Relaxed crystal structures

HfTi2Si6 (Cmcm), relaxed in r2SCAN:
{"group": "Cmcm", "cell": {"a": 3.574, "b": 13.893, "c": 10.789}, "sites": [["Hf", "4c", 0, 0.1043, 0.25], ["Ti", "8f", 0, 0.1041, 0.5822], ["Si", "4c", 0, 0.7555, 0.25], ["Si", "8f", 0, 0.7473, 0.5813], ["Si", "4c", 0, 0.4401, 0.25], ["Si", "8f", 0, 0.445, 0.5809]]}

HfTi2Au6 (Immm), relaxed in r2SCAN:
{"group": "Immm", "cell": {"a": 10.125, "b": 3.592, "c": 8.624}, "sites": [["Hf", "2a", 0, 0, 0], ["Ti", "4e", 0.3386, 0, 0], ["Au", "4i", 0, 0, 0.3358], ["Au", "8m", 0.3317, 0, 0.3341]]}

AgHfTi2S6 (P-31m), relaxed in r2SCAN:
{"group": "P-31m", "cell": {"a": 6.054, "c": 6.368}, "sites": [["Hf", "1a", 0, 0, 0], ["Ti", "2c", "1/3", "2/3", 0], ["Ag", "1b", 0, 0, 0.5], ["S", "6k", 0.3457, 0, 0.2265]]}

AgHf3Ti6S18 (P-3m1), relaxed in r2SCAN:
{"group": "P-3m1", "cell": {"a": 10.506, "c": 6.269}, "sites": [["Hf", "1a", 0, 0, 0], ["Hf", "2d", "1/3", "2/3", -0.0043], ["Ti", "6g", 0.3367, 0, 0], ["Ag", "1b", 0, 0, 0.5], ["S", "6i", 0.1154, -0.1154, 0.2275], ["S", "6i", 0.4477, -0.4477, 0.2264], ["S", "6i", 0.7818, -0.7818, 0.2265]]}

LiHf2Ti4C3S6 (C2/m), relaxed in r2SCAN:
{"group": "C2/m", "cell": {"a": 5.726, "b": 9.887, "c": 8.996, "beta": 89.55}, "sites": [["Li", "2c", 0, 0, 0.5], ["Hf", "4i", 0.3314, 0, 0.1435], ["Ti", "8j", 0.8334, 0.167, 0.1338], ["C", "2a", 0, 0, 0], ["C", "4g", 0, 0.3287, 0], ["S", "4i", 0.6761, 0, 0.308], ["S", "8j", 0.1558, 0.1745, 0.3081]]}

AgHfTi2Se6 (P-31m), relaxed in r2SCAN:
{"group": "P-31m", "cell": {"a": 6.33, "c": 6.602}, "sites": [["Hf", "1a", 0, 0, 0], ["Ti", "2c", "1/3", "2/3", 0], ["Ag", "1b", 0, 0, 0.5], ["Se", "6k", 0.3465, 0, 0.2333]]}

AgHf3Ti8S16 (P-3m1), relaxed in r2SCAN:
{"group": "P-3m1", "cell": {"a": 7.017, "c": 12.366}, "sites": [["Hf", "3e", 0.5, 0, 0], ["Ag", "1b", 0, 0, 0.5], ["Ti", "2c", 0, 0, 0.2542], ["Ti", "6i", 0.4847, 0.5153, 0.2603], ["S", "6i", 0.1671, -0.1671, 0.127], ["S", "2d", "2/3", "1/3", 0.1278], ["S", "6i", 0.8312, -0.8312, 0.3564], ["S", "2d", "1/3", "2/3", 0.3799]]}

AgPd3Hf4Ti8S24 (P-31m), relaxed in r2SCAN:
{"group": "P-31m", "cell": {"a": 6.064, "c": 24.467}, "sites": [["Pd", "1a", 0, 0, 0], ["Pd", "2e", 0, 0, 0.2539], ["Ag", "1b", 0, 0, 0.5], ["Ti", "2e", 0, 0, 0.1243], ["Hf", "4h", "1/3", "2/3", 0.1254], ["Ti", "2e", 0, 0, 0.3714], ["Ti", "4h", "1/3", "2/3", 0.3691], ["S", "6k", 0.6729, 0, 0.065], ["S", "6k", 0.3244, 0, 0.1854], ["S", "6k", 0.6645, 0, 0.3136], ["S", "6k", 0.3362, 0, 0.4274]]}

PdHfTi2S6 (P312), relaxed in r2SCAN:
{"group": "P312", "cell": {"a": 6.057, "c": 6}, "sites": [["Hf", "1a", 0, 0, 0], ["Ti", "1c", "1/3", "2/3", 0], ["Ti", "1e", "2/3", "1/3", 0], ["Pd", "1d", "1/3", "2/3", 0.5], ["S", "6l", 0.3422, 0.0013, 0.2389]]}

PdHfTi2S6 (R-3), relaxed in r2SCAN:
{"group": "R-3", "cell": {"a": 6.067, "c": 17.916}, "sites": [["Hf", "3a", 0, 0, 0], ["Ti", "6c", 0, 0, 0.3274], ["Pd", "3b", 0, 0, 0.5], ["S", "18f", 0.3407, -0.0013, 0.08]]}

PdHfTi2S6 (Cm), relaxed in r2SCAN:
{"group": "Cm", "cell": {"a": 6.174, "b": 10.652, "c": 6.033, "beta": 89.56}, "sites": [["Hf", "2a", 0, 0, 0], ["Ti", "4b", 0.0039, 0.331, -0.0166], ["Pd", "2a", 0.3316, 0, 0.6271], ["S", "2a", 0.3462, 0, 0.2186], ["S", "4b", 0.8264, 0.173, 0.225], ["S", "2a", 0.6834, 0, 0.7586], ["S", "4b", 0.1604, 0.1811, 0.7554]]}
